Relaxed structures: SrMg2H6

In SrMg2H6, every Sr atom was replaced by Ca, Ba or Pb. Each began in the structure of SrMg2H6, and the atoms and the lattice relaxed within its symmetry.

SrMg2H6 (P4/mmm), relaxed in HSE06 (our DFT code):
{"group": "P4/mmm", "cell": {"a": 3.785, "c": 7.977}, "sites": [["H", "1c", 0.5, 0.5, 0], ["H", "1d", 0.5, 0.5, 0.5], ["H", "4i", 0, 0.5, 0.2131], ["Mg", "2h", 0.5, 0.5, 0.2742], ["Sr", "1a", 0, 0, 0]]}

SrMg2H6 (P4/mmm), relaxed in AM05+SOC (VASP):
{"group": "P4/mmm", "cell": {"a": 3.783, "c": 7.993}, "sites": [["H", "1c", 0.5, 0.5, 0], ["H", "1d", 0.5, 0.5, 0.5], ["H", "4i", 0, 0.5, 0.2104], ["Mg", "2h", 0.5, 0.5, 0.273], ["Sr", "1a", 0, 0, 0]]}

SrMg2H6 (P4/mmm), relaxed in LAK (VASP):
{"group": "P4/mmm", "cell": {"a": 3.787, "c": 7.989}, "sites": [["H", "1c", 0.5, 0.5, 0], ["H", "1d", 0.5, 0.5, 0.5], ["H", "4i", 0, 0.5, 0.216], ["Mg", "2h", 0.5, 0.5, 0.2757], ["Sr", "1a", 0, 0, 0]]}

SrMg2H6 (P4/mmm), relaxed in PBE0 (VASP):
{"group": "P4/mmm", "cell": {"a": 3.782, "c": 7.971}, "sites": [["H", "1c", 0.5, 0.5, 0], ["H", "1d", 0.5, 0.5, 0.5], ["H", "4i", 0, 0.5, 0.2136], ["Mg", "2h", 0.5, 0.5, 0.2744], ["Sr", "1a", 0, 0, 0]]}

SrMg2H6 (P4/mmm), relaxed in vdW-DF-C09 (SIESTA):
{"group": "P4/mmm", "cell": {"a": 3.782, "c": 8.01}, "sites": [["H", "1c", 0.5, 0.5, 0], ["H", "1d", 0.5, 0.5, 0.5], ["H", "4i", 0, 0.5, 0.2093], ["Mg", "2h", 0.5, 0.5, 0.2731], ["Sr", "1a", 0, 0, 0]]}

CaMg2H6 (P4/mmm), relaxed in PBEsol (our DFT code):
{"group": "P4/mmm", "cell": {"a": 3.659, "c": 7.813}, "sites": [["Ca", "1a", 0, 0, 0], ["H", "1c", 0.5, 0.5, 0], ["H", "1d", 0.5, 0.5, 0.5], ["H", "4i", 0, 0.5, 0.1977], ["Mg", "2h", 0.5, 0.5, 0.2681]]}

CaMg2H6 (P4/mmm), relaxed in AM05+SOC (VASP):
{"group": "P4/mmm", "cell": {"a": 3.678, "c": 7.826}, "sites": [["Ca", "1a", 0, 0, 0], ["H", "1c", 0.5, 0.5, 0], ["H", "1d", 0.5, 0.5, 0.5], ["H", "4i", 0, 0.5, 0.1982], ["Mg", "2h", 0.5, 0.5, 0.2677]]}

CaMg2H6 (P4/mmm), relaxed in LAK (VASP):
{"group": "P4/mmm", "cell": {"a": 3.684, "c": 7.764}, "sites": [["Ca", "1a", 0, 0, 0], ["H", "1c", 0.5, 0.5, 0], ["H", "1d", 0.5, 0.5, 0.5], ["H", "4i", 0, 0.5, 0.2027], ["Mg", "2h", 0.5, 0.5, 0.2677]]}

CaMg2H6 (P4/mmm), relaxed in PBE0 (VASP):
{"group": "P4/mmm", "cell": {"a": 3.688, "c": 7.789}, "sites": [["Ca", "1a", 0, 0, 0], ["H", "1c", 0.5, 0.5, 0], ["H", "1d", 0.5, 0.5, 0.5], ["H", "4i", 0, 0.5, 0.2024], ["Mg", "2h", 0.5, 0.5, 0.2687]]}

CaMg2H6 (P4/mmm), relaxed in vdW-DF-C09 (SIESTA):
{"group": "P4/mmm", "cell": {"a": 3.671, "c": 7.861}, "sites": [["Ca", "1a", 0, 0, 0], ["H", "1c", 0.5, 0.5, 0], ["H", "1d", 0.5, 0.5, 0.5], ["H", "4i", 0, 0.5, 0.1975], ["Mg", "2h", 0.5, 0.5, 0.2685]]}

BaMg2H6 (P4/mmm), relaxed in PBEsol (our DFT code):
{"group": "P4/mmm", "cell": {"a": 3.847, "c": 8.238}, "sites": [["Ba", "1a", 0, 0, 0], ["H", "1c", 0.5, 0.5, 0], ["H", "1d", 0.5, 0.5, 0.5], ["H", "4i", 0, 0.5, 0.2216], ["Mg", "2h", 0.5, 0.5, 0.2808]]}

BaMg2H6 (P4/mmm), relaxed in r2SCAN (our DFT code):
{"group": "P4/mmm", "cell": {"a": 3.873, "c": 8.285}, "sites": [["Ba", "1a", 0, 0, 0], ["H", "1c", 0.5, 0.5, 0], ["H", "1d", 0.5, 0.5, 0.5], ["H", "4i", 0, 0.5, 0.226], ["Mg", "2h", 0.5, 0.5, 0.2831]]}

BaMg2H6 (P4/mmm), relaxed in AM05+SOC (VASP):
{"group": "P4/mmm", "cell": {"a": 3.869, "c": 8.245}, "sites": [["Ba", "1a", 0, 0, 0], ["H", "1c", 0.5, 0.5, 0], ["H", "1d", 0.5, 0.5, 0.5], ["H", "4i", 0, 0.5, 0.2218], ["Mg", "2h", 0.5, 0.5, 0.2802]]}

BaMg2H6 (P4/mmm), relaxed in LAK (VASP):
{"group": "P4/mmm", "cell": {"a": 3.888, "c": 8.319}, "sites": [["Ba", "1a", 0, 0, 0], ["H", "1c", 0.5, 0.5, 0], ["H", "1d", 0.5, 0.5, 0.5], ["H", "4i", 0, 0.5, 0.2286], ["Mg", "2h", 0.5, 0.5, 0.2848]]}

BaMg2H6 (P4/mmm), relaxed in PBE0 (VASP):
{"group": "P4/mmm", "cell": {"a": 3.87, "c": 8.248}, "sites": [["Ba", "1a", 0, 0, 0], ["H", "1c", 0.5, 0.5, 0], ["H", "1d", 0.5, 0.5, 0.5], ["H", "4i", 0, 0.5, 0.2249], ["Mg", "2h", 0.5, 0.5, 0.2823]]}

BaMg2H6 (P4/mmm), relaxed in vdW-DF-C09 (SIESTA):
{"group": "P4/mmm", "cell": {"a": 3.887, "c": 8.254}, "sites": [["Ba", "1a", 0, 0, 0], ["H", "1c", 0.5, 0.5, 0], ["H", "1d", 0.5, 0.5, 0.5], ["H", "4i", 0, 0.5, 0.2219], ["Mg", "2h", 0.5, 0.5, 0.2801]]}

PbMg2H6 (P4/mmm), unstable to distortion according to a learned potential, relaxed in PBEsol (our DFT code):
{"group": "P4/mmm", "cell": {"a": 3.789, "c": 7.9}, "sites": [["H", "1c", 0.5, 0.5, 0], ["H", "1d", 0.5, 0.5, 0.5], ["H", "4i", 0, 0.5, 0.2129], ["Mg", "2h", 0.5, 0.5, 0.2707], ["Pb", "1a", 0, 0, 0]]}

PbMg2H6 (P4/mmm), unstable to distortion according to a learned potential, relaxed in r2SCAN (our DFT code):
{"group": "P4/mmm", "cell": {"a": 3.804, "c": 7.906}, "sites": [["H", "1c", 0.5, 0.5, 0], ["H", "1d", 0.5, 0.5, 0.5], ["H", "4i", 0, 0.5, 0.2165], ["Mg", "2h", 0.5, 0.5, 0.2721], ["Pb", "1a", 0, 0, 0]]}

PbMg2H6 (P4/mmm), unstable to distortion according to a learned potential, relaxed in AM05+SOC (VASP):
{"group": "P4/mmm", "cell": {"a": 3.8, "c": 7.903}, "sites": [["H", "1c", 0.5, 0.5, 0], ["H", "1d", 0.5, 0.5, 0.5], ["H", "4i", 0, 0.5, 0.2128], ["Mg", "2h", 0.5, 0.5, 0.2699], ["Pb", "1a", 0, 0, 0]]}

PbMg2H6 (P4/mmm), unstable to distortion according to a learned potential, relaxed in LAK (VASP):
{"group": "P4/mmm", "cell": {"a": 3.816, "c": 7.967}, "sites": [["H", "1c", 0.5, 0.5, 0], ["H", "1d", 0.5, 0.5, 0.5], ["H", "4i", 0, 0.5, 0.2202], ["Mg", "2h", 0.5, 0.5, 0.2749], ["Pb", "1a", 0, 0, 0]]}

PbMg2H6 (P4/mmm), unstable to distortion according to a learned potential, relaxed in PBE0 (VASP):
{"group": "P4/mmm", "cell": {"a": 3.802, "c": 7.907}, "sites": [["H", "1c", 0.5, 0.5, 0], ["H", "1d", 0.5, 0.5, 0.5], ["H", "4i", 0, 0.5, 0.2158], ["Mg", "2h", 0.5, 0.5, 0.2724], ["Pb", "1a", 0, 0, 0]]}

PbMg2H6 (P4/mmm), unstable to distortion according to a learned potential, relaxed in vdW-DF-C09 (SIESTA):
{"group": "P4/mmm", "cell": {"a": 3.815, "c": 7.953}, "sites": [["H", "1c", 0.5, 0.5, 0], ["H", "1d", 0.5, 0.5, 0.5], ["H", "4i", 0, 0.5, 0.2135], ["Mg", "2h", 0.5, 0.5, 0.2712], ["Pb", "1a", 0, 0, 0]]}

CaMg2H6 (P4/mmm), held on the lattice of SrMg2H6, relaxed in HSE06 (our DFT code):
{"group": "P4/mmm", "cell": {"a": 3.785, "c": 7.977}, "sites": [["Ca", "1a", 0, 0, 0], ["H", "1c", 0.5, 0.5, 0], ["H", "1d", 0.5, 0.5, 0.5], ["H", "4i", 0, 0.5, 0.2013], ["Mg", "2h", 0.5, 0.5, 0.2668]]}

CaMg2H6 (P4/mmm), held on the lattice of SrMg2H6, relaxed in PBEsol (our DFT code):
{"group": "P4/mmm", "cell": {"a": 3.759, "c": 7.979}, "sites": [["Ca", "1a", 0, 0, 0], ["H", "1c", 0.5, 0.5, 0], ["H", "1d", 0.5, 0.5, 0.5], ["H", "4i", 0, 0.5, 0.1972], ["Mg", "2h", 0.5, 0.5, 0.266]]}

CaMg2H6 (P4/mmm), held on the lattice of SrMg2H6, relaxed in r2SCAN (our DFT code):
{"group": "P4/mmm", "cell": {"a": 3.782, "c": 7.983}, "sites": [["Ca", "1a", 0, 0, 0], ["H", "1c", 0.5, 0.5, 0], ["H", "1d", 0.5, 0.5, 0.5], ["H", "4i", 0, 0.5, 0.2013], ["Mg", "2h", 0.5, 0.5, 0.2666]]}

CaMg2H6 (P4/mmm), held on the lattice of SrMg2H6, relaxed in AM05+SOC (VASP):
{"group": "P4/mmm", "cell": {"a": 3.783, "c": 7.993}, "sites": [["Ca", "1a", 0, 0, 0], ["H", "1c", 0.5, 0.5, 0], ["H", "1d", 0.5, 0.5, 0.5], ["H", "4i", 0, 0.5, 0.1978], ["Mg", "2h", 0.5, 0.5, 0.2654]]}

CaMg2H6 (P4/mmm), held on the lattice of SrMg2H6, relaxed in LAK (VASP):
{"group": "P4/mmm", "cell": {"a": 3.787, "c": 7.989}, "sites": [["Ca", "1a", 0, 0, 0], ["H", "1c", 0.5, 0.5, 0], ["H", "1d", 0.5, 0.5, 0.5], ["H", "4i", 0, 0.5, 0.2021], ["Mg", "2h", 0.5, 0.5, 0.2665]]}

CaMg2H6 (P4/mmm), held on the lattice of SrMg2H6, relaxed in PBE0 (VASP):
{"group": "P4/mmm", "cell": {"a": 3.782, "c": 7.971}, "sites": [["Ca", "1a", 0, 0, 0], ["H", "1c", 0.5, 0.5, 0], ["H", "1d", 0.5, 0.5, 0.5], ["H", "4i", 0, 0.5, 0.2019], ["Mg", "2h", 0.5, 0.5, 0.2671]]}

CaMg2H6 (P4/mmm), held on the lattice of SrMg2H6, relaxed in vdW-DF-C09 (SIESTA):
{"group": "P4/mmm", "cell": {"a": 3.782, "c": 8.01}, "sites": [["Ca", "1a", 0, 0, 0], ["H", "1c", 0.5, 0.5, 0], ["H", "1d", 0.5, 0.5, 0.5], ["H", "4i", 0, 0.5, 0.1967], ["Mg", "2h", 0.5, 0.5, 0.2653]]}
